Relaxed surfaces of Cs3AlO3 (C2/m)

Miller indices refer to the conventional cell with roughly a = 7.7 Å, b = 12.0 Å, c = 7.0 Å, beta = 103.0°. A slab's termination, or an adsorbate's site, needn't be the most stable one. Unless it was free, the lattice is the bulk crystal's, which may come from another functional.

A (110) slab (4 Al, 12 Cs and 12 O atoms), relaxed in r2SCAN:
28
Lattice="7.1476 0 0 -1.0905 7.1766 0 0 0 27.3249" pbc="T T F"
Cs 4.505 4.675 7.134
O -0.667 5.851 8.353
Cs 2.788 0.14 9.03
Cs 0.713 3.419 9.198
O 3.949 5.533 9.631
Al 5.506 6.373 9.724
O 6.471 0.985 10.055
O -0.744 6.157 11.301
O 1.892 1.6 11.409
Cs 4.405 3.151 11.537
Al 0.335 0.791 11.577
Cs 3.316 6.668 12.319
Cs 0.674 4.103 12.864
O 6.653 1.287 13.045
O 3.407 4.325 14.28
Cs 2.238 1.51 14.461
Cs 5.654 6.121 15.006
Al 2.577 4.822 15.748
Cs 5.654 2.462 15.788
O 1.02 4.013 15.915
O 2.566 6.632 16.024
O 3.588 4.627 17.27
Al 3.464 6.416 17.601
O 6.111 0.08 17.694
Cs 2.199 2.194 18.127
Cs 0.124 5.473 18.295
O 2.489 6.938 18.972
Cs 5.555 0.937 20.191

A (11-1) slab (4 Al, 12 Cs and 12 O atoms), relaxed in r2SCAN with the first 12 atoms held:
28
Lattice="7.1476 0 0 2.9121 8.3816 0 0 0 24.8273" pbc="T T F"
O 1.981 1.772 10.414
O 3.394 5.754 10.359
O 6.614 0.179 10.899
Cs 5.61 7.444 11.146
Cs 4.466 3.145 11.307
Cs 7.91 4.507 11.3
Cs 5.295 0.298 13.527
Cs 1.591 1.66 13.52
Cs 3.359 5.743 13.682
O 6.591 4.627 13.928
O 4.076 3.034 14.413
O 5.575 7.433 14.469
Cs 4.66 0.851 8.129
Cs 1.772 3.889 8.077
Cs 5.336 5.774 8.089
O 3.477 8.15 8.639
O 6.67 2.604 9.135
O 8.021 6.61 9.157
Al 0.443 1.219 9.757
Al 9.608 7.13 9.763
Al 5.614 3.587 15.07
Al 6.509 6.057 15.065
O 6.534 2.201 15.693
O 8.096 6.577 15.67
O 5.492 5.038 16.189
Cs 1.397 3.955 16.699
Cs 3.633 7.413 16.738
Cs 4.285 0.917 16.75

A (001) slab (4 Al, 12 Cs and 12 O atoms), relaxed in r2SCAN:
28
Lattice="7.1476 0 0 -3.145 6.4185 0 0 0 30.3005" pbc="T T F"
Cs 1.99 3.749 8.572
Cs -1.196 6.325 8.814
O 4.186 4.57 9.894
O 1.639 5.86 10.078
O 0.245 0.924 10.849
Al 3.267 5.796 10.778
Cs 4.298 1.941 11.344
Cs -0.509 4.655 11.885
O 3.299 5.699 12.581
Al 0.29 0.819 12.691
O 1.883 0.585 13.403
O -0.592 2.112 13.505
Cs 2.235 3.442 14.085
Cs 4.438 0.467 14.847
Cs -1.526 4.203 15.454
Cs 0.677 1.227 16.216
O 3.504 2.557 16.796
O 1.029 4.085 16.898
Al 2.622 3.851 17.61
O 3.616 5.389 17.72
Cs 3.421 0.015 18.416
Cs 5.762 2.729 18.957
O 2.667 3.746 19.452
Al 3.648 5.292 19.523
O -1.872 5.229 20.222
O 5.874 0.1 20.406
Cs 0.963 4.763 21.487
Cs 0.922 0.921 21.728
